Relaxed structures from a DFT study of the aqueous equilibrium [Au(H2O)4]³⁺ + C2H8N2 ⇌ [Au(C2H8N2)(H2O)2]³⁺ + 2 H2O; ligand, in any protonation state: ethylenediamine

They can include metastable forms and fragments. Learned potentials proposed many of the starting structures.

A dissolved species (1 Au, 2 C, 12 H, 2 N and 2 O atoms, charge +3, singlet), relaxed in B3LYP-D4 in a continuum of water:
19
pbc="F F F"
Au 0.212 0.933 0.024
N -0.92 -0.33 -1.081
C -1.075 -1.635 -0.357
C 0.265 -1.956 0.258
N 0.68 -0.749 1.048
H -0.422 -0.452 -1.977
H -1.83 0.107 -1.289
H -1.85 -1.497 0.408
H -1.399 -2.397 -1.079
H 0.22 -2.818 0.938
H 1.033 -2.128 -0.508
H 0.17 -0.691 1.943
H 1.687 -0.759 1.267
O 1.374 2.187 1.179
O -0.293 2.623 -1.045
H 2.331 2.082 1.003
H 1.253 2.055 2.141
H -1.207 2.919 -0.859
H -0.231 2.508 -2.015

A dissolved species (1 Au, 2 C, 14 H, 2 N and 3 O atoms, charge +3, singlet), relaxed in B3LYP-D4 in a continuum of water:
22
pbc="F F F"
Au 0.752 -0.765 -1.425
N -0.883 0.98 2.754
C -0.059 0.831 1.523
C -0.925 1.061 0.293
N -0.122 1.001 -0.953
H -1.665 0.308 2.78
H -1.285 1.925 2.838
H 0.366 -0.182 1.537
H 0.756 1.564 1.58
H -1.73 0.316 0.222
H -1.379 2.065 0.319
H 0.641 1.694 -0.932
H -0.721 1.244 -1.755
O 2.483 0.056 -1.079
O 1.706 -2.514 -1.977
O -1.042 -1.704 -1.897
H -0.313 0.815 3.596
H 2.591 0.08 -0.11
H 2.654 -2.495 -1.737
H 1.324 -3.308 -1.552
H -1.389 -1.431 -2.769
H -1.76 -1.542 -1.254

A dissolved species (1 Au, 2 C, 12 H, 2 N and 2 O atoms, charge +3, singlet), relaxed in B3LYP-D4 in a continuum of water:
19
pbc="F F F"
Au 0.308 0.888 0.195
N -1.251 0.002 -0.743
C -1.296 -1.454 -0.383
C 0.13 -1.948 -0.391
N 0.919 -1.02 0.484
H -1.089 0.135 -1.754
H -2.129 0.486 -0.506
H -1.925 -1.975 -1.117
H -1.749 -1.533 0.614
H 0.569 -1.905 -1.396
H 0.223 -2.967 0.01
H 0.76 -1.218 1.485
H 1.932 -1.097 0.313
O 1.934 1.748 1.13
O -0.381 2.815 -0.075
H -0.358 3.095 -1.012
H 2.792 1.392 0.821
H 1.917 1.62 2.1
H -1.305 2.936 0.226

A dissolved species (1 Au, 2 C, 12 H, 2 N and 2 O atoms, charge +3, singlet), relaxed in B3LYP-D4 in a continuum of water:
19
pbc="F F F"
Au -0.278 -0.46 0.668
N 1.046 1.025 0.299
C 1.296 1.126 -1.177
C -0.036 0.931 -1.861
N -0.62 -0.342 -1.322
H 0.622 1.888 0.674
H 1.915 0.852 0.827
H 2.009 0.335 -1.444
H 1.737 2.11 -1.389
H -0.737 1.741 -1.622
H 0.062 0.836 -2.951
H -1.632 -0.413 -1.506
H -0.171 -1.172 -1.741
O 0.195 -0.465 2.674
O -1.679 -1.953 0.896
H -1.27 -2.811 1.129
H -0.535 -0.117 3.226
H -2.314 -1.745 1.612
H 0.387 -1.366 3.007

A dissolved species with 12 outer waters (1 Au, 2 C, 36 H, 2 N and 14 O atoms, charge +3, singlet), relaxed in B3LYP-D4 in a continuum of water:
55
pbc="F F F"
Au -0.031 -0.058 -0.756
N 0.663 1.644 -1.599
C 0.965 1.404 -3.041
C -0.108 0.49 -3.593
N -0.23 -0.679 -2.672
H -0.12 2.307 -1.466
H 1.514 1.984 -1.083
H 1.955 0.931 -3.096
H 0.997 2.368 -3.567
H -1.084 0.993 -3.615
H 0.134 0.129 -4.602
H -1.149 -1.17 -2.802
H 0.548 -1.352 -2.785
O 0.377 0.651 1.108
O -0.901 -1.767 -0.06
H -0.219 -2.424 0.303
H -0.468 0.966 1.586
H -1.614 -1.53 0.618
H 0.891 -0.06 1.625
O -2.84 -1.601 -2.96
H -3.199 -0.978 -2.282
H -3.025 -2.487 -2.615
O 1.909 -1.168 2.067
H 1.628 -2.055 1.751
H 2.206 -1.258 3.007
O 3.478 -0.498 -0.103
H 3.024 -0.735 0.743
H 4.406 -0.746 0.026
O -2.852 -0.848 1.366
H -2.577 0.007 1.784
H -3.387 -1.33 2.015
O -3.603 0.259 -1.079
H -3.478 -0.175 -0.203
H -4.546 0.481 -1.123
O -1.93 3.294 4.079
H -1.129 3.273 4.626
H -2.656 3.126 4.701
O -2.043 2.531 -0.612
H -2.524 3.34 -0.845
H -2.634 1.789 -0.882
O 1.066 -3.313 0.553
H 1.531 -3.147 -0.309
H 0.959 -4.272 0.642
O 3.094 2.213 -0.375
H 3.309 1.259 -0.226
H 3.03 2.599 0.512
O -1.842 1.576 1.973
H -1.882 2.196 2.744
H -2.01 2.098 1.152
O 2.738 -1.409 4.65
H 3.697 -1.304 4.754
H 2.354 -0.75 5.25
O 2.146 -2.318 -1.738
H 2.699 -1.653 -1.262
H 2.766 -2.823 -2.286
